Relaxed surfaces of Si3CB10 (Cm)

Miller indices refer to the conventional cell with roughly a = 10.6 Å, b = 6.1 Å, c = 5.4 Å, beta = 132.6°. A slab's termination, or an adsorbate's site, needn't be the most stable one. Unless it was free, the lattice is the bulk crystal's, which may come from another functional.

A (001) slab (30 B, 3 C and 9 Si atoms), relaxed in r2SCAN with the first 16 atoms held:
42
Lattice="6.1804 0 0 -3.0902 5.4053 0 0 0 25.45" pbc="T T F"
C 3.09 0.989 10.537
Si 0 0.138 10.887
B 3.09 3.609 11.386
B 1.65 1.129 11.453
B 4.531 1.129 11.453
B 3.09 0.312 12.146
B 1.624 2.771 12.065
B 4.556 2.771 12.065
Si 0 3.773 12.574
B 2.064 1.342 13.177
B 4.116 1.342 13.177
Si 3.09 3.179 13.375
B 0.948 0.771 14.404
B 5.232 0.771 14.404
C 3.09 4.663 14.563
Si 0 3.812 14.913
Si 3.09 1.871 7.015
B -1.33 2.89 7.437
B 1.33 2.89 7.437
B 0 5.223 7.354
B -1.447 4.5 8.027
B 1.447 4.5 8.027
B 0 2.05 8.128
Si 0 0.097 8.482
B -1.02 3.064 9.173
B 1.02 3.064 9.173
Si 0 4.905 9.348
B 2.145 2.502 10.381
B 4.036 2.502 10.381
B 0 1.873 15.407
B -1.649 4.802 15.48
B 1.649 4.802 15.48
B 1.417 1.027 16.109
B 4.763 1.027 16.109
B 3.09 3.992 16.142
Si 3.09 2.005 16.214
B -2.123 5.01 17.226
B 2.123 5.01 17.226
Si 0 1.478 17.481
B -0.839 4.273 18.031
B 0.839 4.273 18.031
C 0 3.09 18.288

A (010) slab (40 B, 4 C and 12 Si atoms), relaxed in r2SCAN:
56
Lattice="5.4508 0 0 -1.8359 7.9859 0 0 0 25.923" pbc="T T F"
B 4.822 0.636 7.008
B -1.16 7.792 6.967
B 0.725 1.503 7.576
B -0.782 6.547 8.04
C 3.852 0.269 8.215
Si 3.349 3.244 8.172
Si 2.063 0.33 8.311
B 4.645 1.773 8.331
B 3.077 7.135 8.3
Si -0.334 4.741 8.5
B 3.561 5.952 9.331
B 0.585 1.456 9.437
B 4.624 0.534 9.671
B -1.077 7.632 9.707
B 2.517 3.447 9.98
B 0.987 4.309 10.01
B 2.514 5.194 10.475
B 1.12 2.587 10.563
Si -0.035 7.111 11.35
Si 3.581 0.637 11.382
Si 3.812 3.98 11.442
B 0.977 5.385 11.409
B 2.61 2.378 11.464
C 0.239 3.787 11.471
B 1.152 2.552 12.431
B 2.439 5.287 12.415
B 2.57 3.486 12.931
B 1.023 4.309 12.887
B 4.667 0.316 13.036
B -1.074 7.479 12.992
B 0.632 1.294 13.508
B 2.959 6.545 13.492
B 4.62 1.392 14.514
Si -0.062 4.63 14.541
B -1.034 6.371 14.459
C 2.046 7.78 14.452
Si 0.168 7.973 14.481
Si 3.608 3.118 14.573
B 0.706 1.202 15.448
B 2.927 6.58 15.36
B 4.63 0.316 15.913
B -1.127 7.44 15.943
B 2.566 3.639 16.216
B 0.981 4.527 16.252
B 2.392 5.449 16.486
B 1.754 1.959 16.592
Si 3.309 0.748 17.423
B 1.269 3.142 17.623
Si 3.871 4.323 17.612
B 1.002 5.766 17.592
C 0.208 4.262 17.708
Si -0.294 7.237 17.751
B 2.862 2.554 17.883
B 2.533 5.496 18.347
B 1.179 4.629 18.915
B 2.484 3.8 18.956

A (111) slab (40 B, 4 C and 12 Si atoms), relaxed in r2SCAN with the first 28 atoms held:
56
Lattice="6.2263 0 0 0.1221 8.2398 0 0 0 23.1107" pbc="T T F"
B 0.162 5.524 9.482
B 1.599 6.515 9.629
B 4.964 6.601 9.674
B 3.236 2.722 9.819
B 5.226 0.088 9.888
Si 0.12 3.569 9.928
Si 1.104 0.202 10.051
Si 3.276 5.968 10.519
B 4.177 1.285 10.623
C 2.393 1.426 10.728
B 4.667 2.975 10.833
B 0.141 6.773 10.759
B 1.799 3.025 10.882
B 3.211 4.055 11.007
B 3.229 0.843 12.104
B 4.667 1.834 12.251
B 1.805 1.919 12.296
B 0.199 6.28 12.441
B 2.19 3.646 12.51
Si 3.309 7.128 12.55
Si 4.293 3.761 12.673
Si 0.117 1.287 13.141
B 1.14 4.844 13.245
C 5.582 4.985 13.35
B 3.208 2.092 13.381
B 1.63 6.534 13.455
B 4.989 6.584 13.504
B 0.175 7.613 13.629
B 3.204 2.059 6.892
B 1.877 3.121 7.04
B 4.613 2.998 7.059
Si 4.175 4.873 7.19
B 2.195 4.721 7.394
Si 3.179 0.266 7.472
B 0.182 7.241 7.547
Si 0.137 2.439 7.65
B 1.195 5.911 8.026
C 5.476 6.057 8.131
B 3.209 3.172 8.199
B 1.653 7.646 8.195
B 0.046 0.515 8.315
B 4.949 7.708 8.257
B 0.205 4.411 14.788
B 1.648 5.431 14.891
B 4.968 5.475 14.924
B 3.288 1.641 14.985
B 5.352 7.239 15.158
Si 1.394 7.466 15.244
Si 0.211 2.424 15.403
Si 3.301 4.565 15.589
B 0.189 5.917 15.667
B 4.133 0.206 15.77
C 2.548 0.344 15.873
B 4.675 1.828 16.029
B 1.966 1.79 16.144
B 3.344 2.814 16.269

A (10-1) slab (80 B, 8 C and 24 Si atoms), relaxed in r2SCAN with the first 42 atoms held:
112
Lattice="6.1804 0 0 0 16.3884 0 0 0 24.3444" pbc="T T F"
B 3.09 6.342 10.474
B 3.09 14.536 10.474
B 1.624 5.278 10.653
B 4.556 5.278 10.653
B 1.624 13.472 10.653
B 4.556 13.472 10.653
B 2.064 3.488 10.92
B 4.116 3.488 10.92
B 2.064 11.682 10.92
B 4.116 11.682 10.92
Si 3.09 0.078 10.989
Si 3.09 8.272 10.989
C 0 0.991 11.103
C 0 9.185 11.103
Si 0 5.901 11.589
Si 0 14.095 11.589
B 0.948 2.388 11.708
B 5.232 2.388 11.708
B 0.948 10.582 11.708
B 5.232 10.582 11.708
B 1.441 0.663 11.97
B 4.74 0.663 11.97
Si 3.09 4.99 11.994
B 1.441 8.857 11.97
B 4.74 8.857 11.97
Si 3.09 13.184 11.994
B 0 7.805 12.172
B 0 15.999 12.172
B 0 2.855 13.13
B 0 11.05 13.13
B 1.466 1.792 13.309
B 4.714 1.792 13.309
B 1.466 9.986 13.309
B 4.714 9.986 13.309
B 1.026 0.001 13.576
B 5.154 0.001 13.576
Si 0 4.785 13.645
B 1.026 8.195 13.576
B 5.154 8.195 13.576
Si 0 12.98 13.645
C 3.09 5.699 13.759
C 3.09 13.893 13.759
B 0 16.229 7.382
B 0 1.471 7.849
B 0 9.728 7.792
B 1.377 8.75 7.864
B 4.804 8.75 7.864
B 1.418 0.46 8.06
B 4.763 0.46 8.06
C 3.09 4.51 8.419
B 1.525 7.276 8.428
B 4.655 7.276 8.428
B 0.979 15.165 8.355
B 5.201 15.165 8.355
Si 0 3.337 8.513
C 3.09 12.694 8.463
Si 0 11.502 8.556
Si 3.09 1.167 8.827
Si 3.09 9.349 8.777
B 2.195 5.848 9.037
B 3.985 5.848 9.037
B 2.156 14.034 9.009
B 4.024 14.034 9.009
B 1.678 4.164 9.26
B 4.503 4.164 9.26
Si 0 8.421 9.345
B 1.678 12.342 9.282
B 4.503 12.342 9.282
B 3.09 3.119 9.415
B 3.09 11.303 9.447
Si 0 0.193 9.479
Si 3.09 2.422 14.296
Si 3.09 10.585 14.276
B 2.145 7.129 14.402
B 4.036 7.129 14.402
B 2.153 15.327 14.43
B 4.027 15.327 14.43
Si 0 1.456 14.626
B 1.654 5.388 14.642
B 4.527 5.388 14.642
Si 0 9.709 14.631
B 1.688 13.566 14.619
B 4.493 13.566 14.619
B 3.09 4.346 14.84
B 3.09 12.484 14.781
B 3.09 7.601 15.879
B 3.09 15.752 15.938
B 1.682 6.519 16.009
B 4.499 6.519 16.009
B 1.735 14.616 16.04
B 4.445 14.616 16.04
C 0 10.598 16.209
B 2.168 12.889 16.209
B 4.012 12.889 16.209
C 0 2.14 16.31
B 2.117 4.791 16.262
B 4.064 4.791 16.262
Si 3.09 1.326 16.503
Si 0 7.4 16.498
Si 3.09 9.545 16.546
Si 0 13.917 16.534
B 0.911 11.912 16.9
B 5.269 11.912 16.9
B 1.385 2.229 16.979
B 4.796 2.229 16.979
B 0.823 3.817 16.982
B 5.358 3.817 16.982
B 0 9.23 17.177
B 1.306 10.307 17.272
B 4.875 10.307 17.272
Si 3.09 6.209 17.578
Si 3.09 14.248 17.597

A (22-1) slab (40 B, 4 C and 12 Si atoms), relaxed in r2SCAN with the first 28 atoms held:
56
Lattice="6.2263 0 0 -3.0061 8.2344 0 0 0 22.7732" pbc="T T F"
B 3.236 6.654 9.541
B -1.56 7.698 9.484
B 1.799 7.759 9.517
B 5.196 1.264 9.629
Si 1.073 1.453 9.69
B 3.198 3.604 9.695
Si 0.086 4.726 9.811
Si 0.12 7.009 10.318
B 3.178 5.193 10.51
B 3.211 8.183 10.463
B 4.147 2.32 10.555
B 4.636 4.037 10.597
C 2.362 2.462 10.659
B 1.774 4.106 10.666
B 4.636 3.021 12.107
B 1.768 3.082 12.141
B 3.205 1.977 12.165
B 2.159 4.821 12.252
Si 4.262 5.01 12.314
B 0.162 7.161 12.318
Si 0.056 0.048 12.435
Si 0.089 2.332 12.942
B 3.147 0.516 13.133
B 3.181 3.506 13.087
B 1.11 5.878 13.178
B 1.599 7.594 13.221
C -0.675 6.019 13.282
B -1.263 7.663 13.29
Si 1.122 6.143 6.706
B 1.46 4.142 6.84
Si 3.168 1.177 7.214
B 0.151 3.149 7.184
B 0.032 0.04 7.321
B -1.274 4.169 7.287
Si 3.151 3.477 7.527
B -0.931 5.877 7.45
B 0.175 4.712 7.796
B 0.025 1.642 7.916
B 1.495 0.458 7.961
B 4.828 0.533 8.045
B -2.058 6.972 7.98
C 2.37 7.096 8.021
B -1.284 6.638 14.75
B 0.099 2.486 14.808
B 0.149 5.511 14.766
B 1.574 6.593 14.753
B 2.108 0.163 14.9
Si 4.279 0.395 14.995
Si 3.274 3.528 15.426
Si 3.266 5.795 15.382
B 0.131 4.004 15.52
B 0.128 7.087 15.549
B 0.971 1.243 15.643
C 5.614 1.37 15.825
B 1.391 2.925 15.831
B 5.133 2.873 16.004
